Relaxed structures from a DFT study of C at the Σ5 (310)[001] symmetric tilt grain boundary in fcc Ir

They can include metastable forms and reference structures, such as a clean host or a free molecule. Learned potentials proposed many of the starting structures, and made any amorphous part.

A periodic cell (CIr176), relaxed in r2SCAN with the first 24 atoms held:
177
Lattice="7.69 6.0794 0 -7.69 6.0794 0 0 0 27.5599" pbc="T T T"
Ir -0.961 2.527 0.591
Ir 2.884 2.526 0.591
Ir -0.961 8.606 0.591
Ir 2.884 8.606 0.591
Ir -6.729 6.672 1.089
Ir -2.884 6.672 1.089
Ir 0.961 6.672 1.089
Ir 4.806 6.672 1.089
Ir -4.806 4.866 1.811
Ir -0.961 4.866 1.811
Ir 2.884 4.866 1.811
Ir -0.961 10.945 1.811
Ir -0.961 1.826 25.749
Ir -4.806 7.905 25.749
Ir -0.961 7.905 25.749
Ir 2.884 7.905 25.749
Ir -2.884 3.633 26.471
Ir 0.961 3.632 26.471
Ir -2.884 9.712 26.471
Ir 0.961 9.712 26.471
Ir -4.806 5.566 26.968
Ir -0.961 5.566 26.968
Ir 2.884 5.566 26.968
Ir 6.729 5.566 26.968
Ir -2.883 3.016 2.311
Ir 0.962 3.016 2.311
Ir -2.883 9.095 2.311
Ir 0.963 9.095 2.31
Ir -0.962 1.22 2.909
Ir -4.806 7.298 2.909
Ir -0.961 7.3 2.909
Ir 2.884 7.3 2.91
Ir -6.731 5.445 3.536
Ir -2.885 5.444 3.536
Ir 0.96 5.447 3.533
Ir 4.805 5.447 3.532
Ir -0.963 3.631 4.18
Ir 2.882 3.631 4.178
Ir -0.964 9.711 4.18
Ir 2.881 9.711 4.183
Ir 0.96 1.818 4.746
Ir -2.884 7.898 4.746
Ir 0.961 7.899 4.75
Ir 4.806 7.898 4.75
Ir -0.961 6.065 5.349
Ir 2.883 6.067 5.349
Ir 6.726 6.065 5.349
Ir -4.807 6.065 5.351
Ir -2.885 4.248 5.97
Ir 0.962 4.251 5.964
Ir 4.802 4.251 5.964
Ir 0.959 10.328 5.97
Ir -0.963 2.41 6.594
Ir 2.882 2.406 6.582
Ir -0.963 8.489 6.593
Ir 2.882 8.485 6.596
Ir -6.734 6.689 7.161
Ir -2.883 6.689 7.161
Ir 0.957 6.69 7.169
Ir 4.806 6.689 7.168
Ir -4.808 4.844 7.789
Ir -0.964 4.846 7.789
Ir 2.882 4.847 7.781
Ir -0.962 10.926 7.789
Ir -2.885 3.026 8.409
Ir 0.961 3.032 8.403
Ir -2.889 9.112 8.403
Ir 0.957 9.106 8.409
Ir -0.967 1.197 9.007
Ir -4.81 7.296 8.996
Ir -0.962 7.277 9.006
Ir 2.88 7.279 9.017
Ir -6.729 5.466 9.585
Ir -2.888 5.467 9.585
Ir 0.965 5.465 9.577
Ir 4.798 5.464 9.577
Ir -0.957 3.654 10.219
Ir 2.882 3.655 10.219
Ir -0.97 9.733 10.219
Ir 2.881 9.704 10.229
Ir 0.947 1.814 10.818
Ir -2.877 7.893 10.819
Ir 0.96 7.871 10.859
Ir 4.8 7.871 10.858
Ir -4.809 6.024 11.351
Ir -0.959 6.08 11.432
Ir 6.718 6.08 11.433
Ir 2.879 6.08 11.46
Ir -2.863 4.209 11.954
Ir 0.95 4.233 11.959
Ir 4.807 4.233 11.959
Ir 0.931 10.289 11.954
Ir -0.961 2.421 12.678
Ir -0.968 8.5 12.679
Ir 2.88 8.5 12.697
Ir 2.879 2.59 12.769
Ir -6.816 6.554 13.208
Ir -2.801 6.554 13.209
Ir 0.952 6.571 13.19
Ir 4.809 6.572 13.19
C -4.809 6.721 13.282
Ir -2.888 3.549 14.372
Ir 0.934 3.578 14.387
Ir 0.963 9.629 14.372
Ir -2.859 9.655 14.387
Ir -4.809 5.513 14.916
Ir -0.964 5.491 14.901
Ir 2.881 5.501 14.879
Ir 6.726 5.49 14.901
Ir 0.915 1.242 15.634
Ir -2.846 7.321 15.635
Ir 0.962 7.296 15.595
Ir 4.798 7.296 15.595
Ir -0.976 3.074 16.113
Ir 2.88 3.078 16.1
Ir 2.88 9.106 16.124
Ir -0.953 9.152 16.114
Ir -2.905 4.863 16.7
Ir 0.956 4.863 16.712
Ir 4.804 4.862 16.711
Ir 0.975 10.942 16.7
Ir -4.809 6.741 17.34
Ir -0.951 6.713 17.343
Ir 2.881 6.699 17.336
Ir 6.713 6.713 17.343
Ir -2.888 2.446 17.979
Ir 0.96 2.455 17.985
Ir -2.884 8.534 17.986
Ir 0.964 8.526 17.979
Ir -4.809 4.259 18.545
Ir -0.958 10.34 18.55
Ir -0.969 4.261 18.55
Ir 2.881 4.262 18.554
Ir -6.73 6.092 19.148
Ir -2.889 6.092 19.148
Ir 0.958 6.088 19.154
Ir 4.804 6.088 19.154
Ir -0.964 1.826 19.77
Ir -4.807 7.907 19.774
Ir -0.961 7.906 19.77
Ir 2.883 7.902 19.769
Ir -2.886 3.666 20.393
Ir 0.959 3.668 20.4
Ir -2.885 9.748 20.4
Ir 0.96 9.745 20.393
Ir -4.808 5.459 20.963
Ir -0.964 5.462 20.963
Ir 2.883 5.462 20.969
Ir 6.729 5.462 20.963
Ir 0.96 1.223 21.59
Ir -2.886 7.302 21.591
Ir 0.959 7.302 21.591
Ir 4.805 7.302 21.591
Ir -0.961 3.038 22.209
Ir 2.884 3.039 22.21
Ir -0.962 9.118 22.209
Ir 2.884 9.117 22.208
Ir -2.884 4.867 22.811
Ir 0.96 4.869 22.815
Ir 4.807 4.869 22.815
Ir 0.961 10.946 22.811
Ir -4.808 6.679 23.377
Ir -0.964 6.68 23.378
Ir 2.882 6.68 23.379
Ir 6.728 6.68 23.378
Ir -2.884 2.412 24.025
Ir 0.961 2.412 24.024
Ir -2.885 8.492 24.025
Ir 0.96 8.492 24.025
Ir -4.806 4.263 24.649
Ir -0.961 4.264 24.65
Ir -0.961 10.343 24.649
Ir 2.884 4.264 24.651
Ir -6.728 6.058 25.248
Ir -2.883 6.058 25.248
Ir 0.962 6.06 25.25
Ir 4.807 6.059 25.25

A periodic cell (CIr176), relaxed in r2SCAN with the first 24 atoms held:
177
Lattice="7.69 6.0794 0 -7.69 6.0794 0 0 0 27.5599" pbc="T T T"
Ir -0.961 2.527 0.591
Ir 2.884 2.526 0.591
Ir -0.961 8.606 0.591
Ir 2.884 8.606 0.591
Ir -6.729 6.672 1.089
Ir -2.884 6.672 1.089
Ir 0.961 6.672 1.089
Ir 4.806 6.672 1.089
Ir -4.806 4.866 1.811
Ir -0.961 4.866 1.811
Ir 2.884 4.866 1.811
Ir -0.961 10.945 1.811
Ir -0.961 1.826 25.749
Ir -4.806 7.905 25.749
Ir -0.961 7.905 25.749
Ir 2.884 7.905 25.749
Ir -2.884 3.633 26.471
Ir 0.961 3.632 26.471
Ir -2.884 9.712 26.471
Ir 0.961 9.712 26.471
Ir -4.806 5.566 26.968
Ir -0.961 5.566 26.968
Ir 2.884 5.566 26.968
Ir 6.729 5.566 26.968
Ir -2.883 3.021 2.312
Ir 0.962 3.022 2.311
Ir -2.883 9.102 2.311
Ir 0.962 9.101 2.312
Ir -0.96 1.227 2.91
Ir -4.806 7.307 2.911
Ir -0.963 7.307 2.91
Ir 2.884 7.307 2.908
Ir -6.73 5.456 3.536
Ir -2.886 5.456 3.535
Ir 0.959 5.455 3.537
Ir 4.805 5.455 3.537
Ir -0.963 3.644 4.184
Ir 2.881 3.645 4.184
Ir -0.963 9.724 4.184
Ir 2.882 9.722 4.184
Ir 0.961 1.834 4.75
Ir 0.961 7.912 4.748
Ir 4.805 7.912 4.748
Ir -2.885 7.913 4.75
Ir -4.807 6.085 5.352
Ir -0.962 6.085 5.351
Ir 2.883 6.084 5.353
Ir 6.728 6.085 5.352
Ir -2.884 4.272 5.969
Ir 0.959 4.27 5.971
Ir 4.805 4.27 5.972
Ir 0.959 10.352 5.969
Ir -0.963 2.431 6.599
Ir 2.882 2.427 6.598
Ir -0.963 8.51 6.6
Ir 2.882 8.514 6.595
Ir -6.734 6.713 7.167
Ir -2.884 6.713 7.168
Ir 0.958 6.715 7.169
Ir 4.806 6.716 7.169
Ir -4.808 4.876 7.791
Ir -0.962 4.874 7.795
Ir 2.882 4.877 7.792
Ir -0.965 10.953 7.795
Ir -2.891 3.062 8.404
Ir 0.955 3.063 8.417
Ir -2.885 9.143 8.415
Ir 0.963 9.141 8.403
Ir -0.96 1.235 9.019
Ir -4.81 7.311 9.019
Ir -0.969 7.315 9.019
Ir 2.879 7.314 9.005
Ir -6.729 5.502 9.587
Ir -2.888 5.502 9.587
Ir 0.953 5.504 9.582
Ir 4.809 5.503 9.582
Ir -0.975 3.689 10.227
Ir 2.881 3.677 10.179
Ir -0.953 9.767 10.226
Ir 2.881 9.754 10.224
Ir 0.958 1.828 10.85
Ir 0.966 7.918 10.846
Ir 4.793 7.917 10.846
Ir -2.89 7.908 10.85
Ir -4.811 6.092 11.435
Ir -0.974 6.12 11.458
Ir 2.879 6.136 11.478
Ir 6.732 6.119 11.458
Ir -2.888 4.277 11.969
Ir 0.955 4.296 12
Ir 4.802 4.298 12
Ir 0.956 10.357 11.969
Ir -0.952 2.478 12.66
Ir 2.878 2.49 12.729
Ir -0.978 8.558 12.66
Ir 2.879 8.586 12.691
C 2.881 4.547 12.928
Ir -6.717 6.617 13.188
Ir -2.904 6.617 13.188
Ir 0.905 6.684 13.195
Ir 4.856 6.684 13.196
Ir -2.886 3.52 14.371
Ir 0.905 3.486 14.414
Ir -2.832 9.565 14.414
Ir 0.96 9.6 14.371
Ir 2.881 5.401 14.745
Ir -4.809 5.45 14.87
Ir -0.969 5.452 14.873
Ir 6.73 5.452 14.873
Ir 0.952 1.164 15.611
Ir -2.882 7.243 15.611
Ir 0.962 7.259 15.615
Ir 4.798 7.259 15.614
Ir -0.979 3.021 16.12
Ir 2.881 3 16.127
Ir -0.949 9.1 16.121
Ir 2.88 9.103 16.106
Ir -2.89 4.818 16.702
Ir 0.964 4.827 16.706
Ir 4.796 4.826 16.707
Ir 0.961 10.898 16.703
Ir -4.809 6.671 17.333
Ir -0.96 6.673 17.336
Ir 2.881 6.689 17.341
Ir 6.722 6.674 17.335
Ir -2.891 2.409 17.983
Ir 0.96 2.411 17.977
Ir -2.885 8.491 17.977
Ir 0.966 8.489 17.982
Ir -4.809 4.226 18.547
Ir -0.961 4.229 18.546
Ir 2.881 4.231 18.54
Ir -0.967 10.309 18.546
Ir -6.733 6.057 19.149
Ir -2.885 6.058 19.148
Ir 4.799 6.06 19.15
Ir 0.962 6.06 19.15
Ir -0.963 1.797 19.767
Ir -4.807 7.876 19.766
Ir -0.962 7.876 19.767
Ir 2.883 7.883 19.793
Ir -2.881 3.644 20.392
Ir 0.96 3.641 20.391
Ir -2.886 9.721 20.391
Ir 0.955 9.723 20.392
Ir -4.807 5.439 20.963
Ir -0.961 5.44 20.966
Ir 2.883 5.439 20.964
Ir 6.727 5.439 20.966
Ir 0.959 1.203 21.588
Ir -2.886 7.282 21.588
Ir 0.957 7.283 21.593
Ir 4.807 7.282 21.593
Ir -0.96 3.021 22.209
Ir 2.884 3.02 22.206
Ir -0.963 9.1 22.209
Ir 2.884 9.099 22.205
Ir -2.884 4.854 22.811
Ir 0.961 4.853 22.81
Ir 4.806 4.853 22.81
Ir 0.961 10.933 22.81
Ir -4.808 6.667 23.377
Ir -0.964 6.667 23.378
Ir 2.882 6.666 23.379
Ir 6.728 6.667 23.378
Ir -2.883 2.403 24.025
Ir 0.961 2.402 24.023
Ir -2.885 8.481 24.023
Ir 0.961 8.482 24.025
Ir -4.806 4.255 24.645
Ir -0.96 4.257 24.649
Ir 2.885 4.256 24.649
Ir -0.961 10.336 24.649
Ir -6.727 6.052 25.248
Ir -2.884 6.052 25.248
Ir 0.962 6.052 25.248
Ir 4.807 6.052 25.248

A periodic cell (CIr176), relaxed in r2SCAN with the first 24 atoms held:
177
Lattice="7.69 6.0794 0 -7.69 6.0794 0 0 0 27.5599" pbc="T T T"
Ir -0.961 2.527 0.591
Ir 2.884 2.526 0.591
Ir -0.961 8.606 0.591
Ir 2.884 8.606 0.591
Ir -6.729 6.672 1.089
Ir -2.884 6.672 1.089
Ir 0.961 6.672 1.089
Ir 4.806 6.672 1.089
Ir -4.806 4.866 1.811
Ir -0.961 4.866 1.811
Ir 2.884 4.866 1.811
Ir -0.961 10.945 1.811
Ir -0.961 1.826 25.749
Ir -4.806 7.905 25.749
Ir -0.961 7.905 25.749
Ir 2.884 7.905 25.749
Ir -2.884 3.633 26.471
Ir 0.961 3.632 26.471
Ir -2.884 9.712 26.471
Ir 0.961 9.712 26.471
Ir -4.806 5.566 26.968
Ir -0.961 5.566 26.968
Ir 2.884 5.566 26.968
Ir 6.729 5.566 26.968
Ir -2.884 3.012 2.311
Ir 0.963 3.013 2.312
Ir -2.883 9.093 2.31
Ir 0.964 9.093 2.309
Ir -0.961 1.217 2.91
Ir -4.805 7.295 2.909
Ir -0.961 7.297 2.908
Ir 2.884 7.294 2.913
Ir -6.73 5.441 3.537
Ir -2.886 5.441 3.536
Ir 0.959 5.442 3.534
Ir 4.806 5.441 3.534
Ir -0.964 3.625 4.18
Ir 2.883 3.626 4.179
Ir -0.962 9.707 4.177
Ir 2.882 9.705 4.181
Ir -2.884 7.892 4.747
Ir 0.959 7.893 4.747
Ir 4.806 7.892 4.748
Ir 0.962 1.811 4.75
Ir -0.963 6.059 5.347
Ir 2.884 6.059 5.349
Ir -4.807 6.058 5.351
Ir 6.728 6.057 5.351
Ir -2.886 4.24 5.969
Ir 0.959 4.24 5.963
Ir 4.807 4.237 5.97
Ir 0.959 10.319 5.969
Ir -0.962 2.397 6.593
Ir 2.884 2.395 6.592
Ir -0.965 8.479 6.587
Ir 2.883 8.476 6.593
Ir -6.731 6.677 7.165
Ir -2.884 6.678 7.165
Ir 0.957 6.681 7.162
Ir 4.808 6.679 7.166
Ir -4.809 4.834 7.791
Ir -0.961 4.833 7.786
Ir 2.885 4.841 7.762
Ir -0.961 10.913 7.795
Ir -2.886 3.015 8.408
Ir 0.967 3.017 8.401
Ir -2.889 9.095 8.414
Ir 0.955 9.096 8.406
Ir -0.963 1.182 9.01
Ir -4.809 7.267 9.02
Ir -0.962 7.269 9.001
Ir 2.88 7.264 9.009
Ir 0.975 5.447 9.561
Ir 4.798 5.442 9.575
Ir -6.73 5.45 9.587
Ir -2.884 5.451 9.58
Ir -0.955 3.627 10.209
Ir 2.876 3.64 10.224
Ir -0.965 9.709 10.231
Ir 2.874 9.707 10.224
Ir 0.955 1.79 10.847
Ir 4.798 7.836 10.848
Ir -2.891 7.86 10.853
Ir 0.96 7.862 10.857
Ir -4.812 6.032 11.412
Ir -0.93 6.062 11.381
Ir 6.716 6.059 11.448
Ir 2.875 6.063 11.451
Ir -2.888 4.166 11.91
Ir 4.802 4.213 11.942
Ir 0.946 4.227 11.95
Ir 0.947 10.293 11.964
Ir -0.975 2.409 12.676
Ir 2.837 2.464 12.743
Ir -0.973 8.477 12.697
Ir 2.882 8.487 12.688
Ir -2.697 6.359 13.213
Ir 4.798 6.55 13.191
Ir -6.778 6.568 13.166
Ir 0.955 6.562 13.187
C -4.229 7.27 14.073
Ir -2.882 3.586 14.361
Ir 0.934 3.589 14.385
Ir 0.976 9.646 14.378
Ir -2.87 9.745 14.373
Ir -4.869 5.549 14.843
Ir -0.929 5.483 14.933
Ir 2.868 5.529 14.889
Ir 6.734 5.508 14.89
Ir 0.902 1.246 15.604
Ir 0.957 7.311 15.596
Ir 4.795 7.321 15.588
Ir -2.904 7.383 15.575
Ir -0.978 3.086 16.109
Ir 2.868 3.13 16.141
Ir 2.886 9.128 16.128
Ir -0.962 9.161 16.102
Ir -2.902 4.887 16.714
Ir 0.959 4.877 16.726
Ir 4.807 4.889 16.723
Ir 0.969 10.952 16.696
Ir -4.83 6.746 17.349
Ir -0.941 6.73 17.349
Ir 2.883 6.713 17.341
Ir 6.712 6.729 17.337
Ir -2.889 2.468 17.973
Ir 0.954 2.47 17.978
Ir -2.882 8.542 17.974
Ir 0.962 8.544 17.974
Ir -4.81 4.276 18.539
Ir -0.976 4.28 18.547
Ir -0.961 10.352 18.546
Ir 2.89 4.277 18.561
Ir -6.736 6.105 19.144
Ir -2.89 6.111 19.141
Ir 0.968 6.101 19.166
Ir 4.806 6.106 19.158
Ir -0.964 1.837 19.769
Ir -4.808 7.919 19.77
Ir -0.963 7.918 19.768
Ir 2.884 7.919 19.769
Ir -2.886 3.678 20.393
Ir 0.954 3.678 20.395
Ir -2.883 9.758 20.401
Ir 0.959 9.755 20.392
Ir -4.809 5.469 20.962
Ir -0.965 5.474 20.963
Ir 2.878 5.474 20.965
Ir 6.731 5.472 20.962
Ir 0.96 1.233 21.589
Ir -2.886 7.312 21.59
Ir 0.96 7.315 21.593
Ir 4.804 7.311 21.593
Ir -0.963 3.046 22.208
Ir 2.884 3.046 22.207
Ir -0.962 9.127 22.209
Ir 2.885 9.126 22.209
Ir -2.885 4.875 22.811
Ir 0.959 4.875 22.813
Ir 4.804 4.876 22.815
Ir 0.962 10.953 22.811
Ir -4.809 6.686 23.376
Ir -0.964 6.686 23.377
Ir 2.881 6.686 23.38
Ir 6.727 6.684 23.376
Ir -2.884 2.417 24.025
Ir 0.961 2.416 24.024
Ir -2.884 8.497 24.026
Ir 0.961 8.497 24.026
Ir -4.805 4.267 24.649
Ir -0.961 4.267 24.649
Ir 2.883 4.267 24.651
Ir -0.958 10.346 24.651
Ir -6.727 6.062 25.248
Ir -2.883 6.061 25.248
Ir 0.962 6.062 25.248
Ir 4.807 6.06 25.247

A periodic cell (CIr176), relaxed in r2SCAN with the first 24 atoms held:
177
Lattice="7.69 6.0794 0 -7.69 6.0794 0 0 0 27.5599" pbc="T T T"
Ir -0.961 2.527 0.591
Ir 2.884 2.526 0.591
Ir -0.961 8.606 0.591
Ir 2.884 8.606 0.591
Ir -6.729 6.672 1.089
Ir -2.884 6.672 1.089
Ir 0.961 6.672 1.089
Ir 4.806 6.672 1.089
Ir -4.806 4.866 1.811
Ir -0.961 4.866 1.811
Ir 2.884 4.866 1.811
Ir -0.961 10.945 1.811
Ir -0.961 1.826 25.749
Ir -4.806 7.905 25.749
Ir -0.961 7.905 25.749
Ir 2.884 7.905 25.749
Ir -2.884 3.633 26.471
Ir 0.961 3.632 26.471
Ir -2.884 9.712 26.471
Ir 0.961 9.712 26.471
Ir -4.806 5.566 26.968
Ir -0.961 5.566 26.968
Ir 2.884 5.566 26.968
Ir 6.729 5.566 26.968
Ir -2.883 3.014 2.309
Ir 0.962 3.014 2.31
Ir -2.883 9.092 2.311
Ir 0.962 9.094 2.31
Ir -0.96 1.217 2.908
Ir -4.805 7.296 2.909
Ir -0.961 7.296 2.909
Ir 2.883 7.297 2.908
Ir -6.731 5.441 3.536
Ir -2.885 5.44 3.536
Ir 0.961 5.441 3.537
Ir 4.805 5.442 3.531
Ir -0.963 3.626 4.18
Ir 2.881 3.626 4.181
Ir -0.963 9.705 4.181
Ir 2.882 9.705 4.181
Ir 0.961 1.81 4.747
Ir -2.884 7.891 4.747
Ir 0.961 7.891 4.747
Ir 4.806 7.893 4.742
Ir -4.807 6.058 5.349
Ir -0.962 6.058 5.35
Ir 2.885 6.057 5.35
Ir 6.726 6.058 5.35
Ir -2.886 4.239 5.968
Ir 0.959 4.24 5.967
Ir 4.804 4.239 5.966
Ir 0.96 10.32 5.966
Ir -0.962 2.397 6.593
Ir 2.881 2.396 6.592
Ir -0.963 8.475 6.592
Ir 2.882 8.476 6.593
Ir -6.727 6.681 7.166
Ir -2.885 6.675 7.161
Ir 0.956 6.68 7.166
Ir 4.804 6.682 7.154
Ir -4.809 4.833 7.786
Ir -0.962 4.832 7.787
Ir 2.882 4.838 7.78
Ir -0.963 10.917 7.78
Ir -2.887 3.014 8.406
Ir 0.957 3.014 8.406
Ir -2.886 9.102 8.407
Ir 0.96 9.094 8.406
Ir -0.963 1.191 9.009
Ir -4.808 7.264 9.014
Ir -0.965 7.264 9.014
Ir 2.88 7.27 9.009
Ir -2.886 5.448 9.586
Ir -6.732 5.455 9.576
Ir 0.961 5.455 9.577
Ir 4.804 5.457 9.567
Ir -0.962 3.627 10.218
Ir 2.862 3.658 10.193
Ir -0.944 9.737 10.192
Ir 2.88 9.707 10.218
Ir -2.888 7.847 10.788
Ir 0.968 1.775 10.863
Ir 0.947 7.855 10.862
Ir 4.803 7.853 10.853
Ir -4.826 6.011 11.431
Ir -0.951 6.011 11.431
Ir 2.879 6.069 11.444
Ir 6.724 6.069 11.445
Ir -2.888 4.188 11.929
Ir 4.8 4.293 11.934
Ir 0.96 4.214 11.952
Ir 0.953 10.294 11.951
Ir -0.963 2.408 12.695
Ir 2.773 2.416 12.747
Ir -0.858 8.495 12.748
Ir 2.879 8.488 12.695
C -2.887 8.429 12.837
Ir -6.74 6.54 13.187
Ir 0.967 6.541 13.187
Ir 4.803 6.578 13.195
Ir -2.886 6.447 13.251
Ir -2.884 3.571 14.361
Ir 0.946 3.586 14.383
Ir -2.883 9.725 14.409
Ir 0.975 9.665 14.383
Ir -4.817 5.488 14.903
Ir -0.955 5.489 14.904
Ir 2.879 5.518 14.906
Ir 6.729 5.518 14.907
Ir 0.956 1.234 15.587
Ir -2.887 7.313 15.628
Ir 0.96 7.313 15.588
Ir 4.803 7.312 15.6
Ir -0.967 3.079 16.103
Ir 2.878 3.088 16.123
Ir -0.96 9.168 16.124
Ir 2.885 9.159 16.103
Ir -2.887 4.876 16.706
Ir 0.957 4.88 16.714
Ir 0.96 10.959 16.714
Ir 4.803 4.893 16.755
Ir -4.813 6.73 17.335
Ir -0.958 6.73 17.336
Ir 2.88 6.731 17.334
Ir 6.728 6.732 17.334
Ir -2.884 2.461 17.977
Ir 0.962 2.462 17.974
Ir -2.884 8.548 17.982
Ir 0.96 8.541 17.974
Ir -4.808 4.269 18.546
Ir -0.964 4.27 18.547
Ir 2.882 4.274 18.555
Ir -0.963 10.353 18.556
Ir -2.887 6.101 19.147
Ir -6.731 6.103 19.15
Ir 0.958 6.102 19.15
Ir 4.804 6.112 19.171
Ir -0.959 1.838 19.769
Ir -4.807 7.916 19.769
Ir -0.962 7.915 19.769
Ir 2.881 7.918 19.769
Ir -2.885 3.675 20.394
Ir 0.959 3.676 20.396
Ir -2.885 9.757 20.403
Ir 0.96 9.756 20.396
Ir -4.807 5.47 20.962
Ir -0.963 5.47 20.962
Ir 2.882 5.472 20.968
Ir 6.729 5.472 20.968
Ir 0.96 1.231 21.592
Ir -2.885 7.31 21.589
Ir 0.96 7.311 21.591
Ir 4.805 7.312 21.593
Ir -0.962 3.045 22.21
Ir 2.884 3.045 22.209
Ir -0.96 9.124 22.209
Ir 2.885 9.125 22.21
Ir -2.884 4.874 22.811
Ir 0.961 4.874 22.811
Ir 4.806 4.874 22.816
Ir 0.962 10.953 22.812
Ir -4.808 6.684 23.377
Ir -0.963 6.684 23.377
Ir 2.882 6.685 23.379
Ir 6.727 6.685 23.38
Ir -2.884 2.417 24.026
Ir 0.961 2.416 24.026
Ir -2.884 8.495 24.025
Ir 0.961 8.496 24.026
Ir -4.805 4.267 24.65
Ir -0.961 4.266 24.65
Ir 2.885 4.267 24.65
Ir -0.96 10.346 24.65
Ir -6.728 6.061 25.249
Ir -2.883 6.061 25.249
Ir 0.962 6.06 25.248
Ir 4.807 6.061 25.249

A periodic cell (CIr176), relaxed in r2SCAN with the first 24 atoms held:
177
Lattice="7.69 6.0794 0 -7.69 6.0794 0 0 0 27.5599" pbc="T T T"
Ir -0.961 2.527 0.591
Ir 2.884 2.526 0.591
Ir -0.961 8.606 0.591
Ir 2.884 8.606 0.591
Ir -6.729 6.672 1.089
Ir -2.884 6.672 1.089
Ir 0.961 6.672 1.089
Ir 4.806 6.672 1.089
Ir -4.806 4.866 1.811
Ir -0.961 4.866 1.811
Ir 2.884 4.866 1.811
Ir -0.961 10.945 1.811
Ir -0.961 1.826 25.749
Ir -4.806 7.905 25.749
Ir -0.961 7.905 25.749
Ir 2.884 7.905 25.749
Ir -2.884 3.633 26.471
Ir 0.961 3.632 26.471
Ir -2.884 9.712 26.471
Ir 0.961 9.712 26.471
Ir -4.806 5.566 26.968
Ir -0.961 5.566 26.968
Ir 2.884 5.566 26.968
Ir 6.729 5.566 26.968
Ir -2.882 3.022 2.31
Ir 0.962 3.022 2.31
Ir -2.883 9.101 2.309
Ir 0.962 9.101 2.31
Ir -0.961 1.228 2.909
Ir -4.806 7.306 2.909
Ir -0.963 7.306 2.908
Ir 2.886 7.306 2.906
Ir -6.731 5.457 3.532
Ir -2.885 5.456 3.534
Ir 0.959 5.456 3.533
Ir 4.805 5.457 3.533
Ir -0.964 3.644 4.183
Ir 2.882 3.645 4.181
Ir -0.964 9.725 4.178
Ir 2.881 9.724 4.179
Ir 0.96 1.834 4.747
Ir -2.885 7.913 4.746
Ir 0.959 7.914 4.74
Ir 4.805 7.913 4.747
Ir -4.809 6.083 5.349
Ir -0.962 6.083 5.348
Ir 2.883 6.085 5.348
Ir 6.729 6.085 5.348
Ir -2.888 4.268 5.968
Ir 0.96 4.269 5.968
Ir 4.807 4.272 5.964
Ir 0.959 10.349 5.962
Ir -0.964 2.429 6.595
Ir 2.883 2.431 6.593
Ir -0.966 8.513 6.593
Ir 2.881 8.509 6.59
Ir -6.731 6.714 7.163
Ir -2.886 6.713 7.159
Ir 0.959 6.713 7.151
Ir 4.804 6.713 7.165
Ir -4.81 4.875 7.789
Ir -0.965 4.872 7.784
Ir 2.881 4.875 7.787
Ir -0.962 10.96 7.789
Ir -2.896 3.058 8.407
Ir 0.959 3.062 8.41
Ir -2.875 9.14 8.394
Ir 0.959 9.145 8.398
Ir -0.964 1.229 9.011
Ir -4.815 7.311 9.007
Ir -0.953 7.31 8.988
Ir 2.875 7.31 9.003
Ir -6.731 5.505 9.586
Ir -2.888 5.501 9.577
Ir 0.961 5.497 9.578
Ir 4.801 5.502 9.587
Ir -0.992 3.682 10.21
Ir 2.909 3.684 10.207
Ir -0.959 9.771 10.223
Ir 2.875 9.766 10.223
Ir 0.952 1.847 10.847
Ir -2.882 7.913 10.828
Ir 0.958 7.929 10.83
Ir 4.797 7.909 10.852
Ir -4.816 6.113 11.445
Ir 2.887 6.126 11.431
Ir -0.991 6.152 11.395
Ir 6.734 6.109 11.46
Ir 0.896 4.283 11.926
Ir -2.899 4.277 11.965
Ir 4.797 4.266 11.96
Ir 0.959 10.359 11.97
Ir 2.935 2.432 12.623
Ir -1.006 2.41 12.654
Ir -0.991 8.571 12.66
Ir 2.91 8.562 12.665
Ir -6.722 6.633 13.205
Ir -2.908 6.617 13.177
Ir 4.8 6.589 13.184
Ir 0.946 6.736 13.202
C 0.264 4.915 13.676
Ir 1.167 3.314 14.313
Ir -2.885 3.525 14.374
Ir -2.885 9.61 14.377
Ir 0.96 9.576 14.366
Ir -4.821 5.444 14.88
Ir 2.895 5.449 14.901
Ir -1.079 5.516 14.913
Ir 6.734 5.45 14.877
Ir -2.915 7.287 15.615
Ir 4.798 7.258 15.595
Ir 0.949 1.13 15.662
Ir 0.981 7.277 15.655
Ir -0.962 3.009 16.117
Ir -0.967 9.11 16.116
Ir 2.885 9.109 16.113
Ir 2.902 3.023 16.168
Ir -2.892 4.83 16.71
Ir 0.95 4.825 16.72
Ir 4.803 4.828 16.708
Ir 0.957 10.875 16.709
Ir 2.888 6.676 17.342
Ir 6.716 6.671 17.341
Ir -4.807 6.67 17.354
Ir -0.976 6.696 17.355
Ir -2.881 2.417 17.973
Ir 0.958 2.414 17.981
Ir -2.879 8.495 18.001
Ir 0.956 8.494 17.997
Ir -0.963 4.23 18.541
Ir -4.813 4.224 18.558
Ir 2.88 4.232 18.559
Ir -0.967 10.31 18.555
Ir -6.734 6.056 19.155
Ir -2.886 6.058 19.159
Ir 0.956 6.061 19.151
Ir 4.803 6.059 19.162
Ir -0.965 1.797 19.77
Ir -4.809 7.877 19.776
Ir -0.961 7.883 19.794
Ir 2.888 7.879 19.77
Ir -2.886 3.641 20.397
Ir 0.959 3.64 20.396
Ir -2.889 9.724 20.402
Ir 0.958 9.721 20.406
Ir -4.808 5.438 20.969
Ir -0.961 5.435 20.969
Ir 2.879 5.441 20.973
Ir 6.728 5.439 20.971
Ir 0.958 1.202 21.593
Ir -2.886 7.282 21.596
Ir 0.961 7.279 21.591
Ir 4.804 7.282 21.594
Ir -0.962 3.02 22.209
Ir 2.882 3.02 22.213
Ir -0.96 9.101 22.214
Ir 2.883 9.1 22.212
Ir -2.883 4.852 22.812
Ir 0.961 4.852 22.815
Ir 4.804 4.854 22.816
Ir 0.96 10.934 22.818
Ir -4.809 6.666 23.381
Ir -0.963 6.666 23.38
Ir 2.882 6.667 23.383
Ir 6.726 6.668 23.381
Ir -2.885 2.402 24.025
Ir 0.96 2.401 24.024
Ir -2.884 8.481 24.026
Ir 0.962 8.482 24.027
Ir -4.805 4.257 24.651
Ir -0.96 4.256 24.651
Ir 2.884 4.257 24.652
Ir -0.962 10.335 24.651
Ir -2.883 6.052 25.249
Ir 0.962 6.053 25.25
Ir -6.728 6.053 25.252
Ir 4.807 6.054 25.252
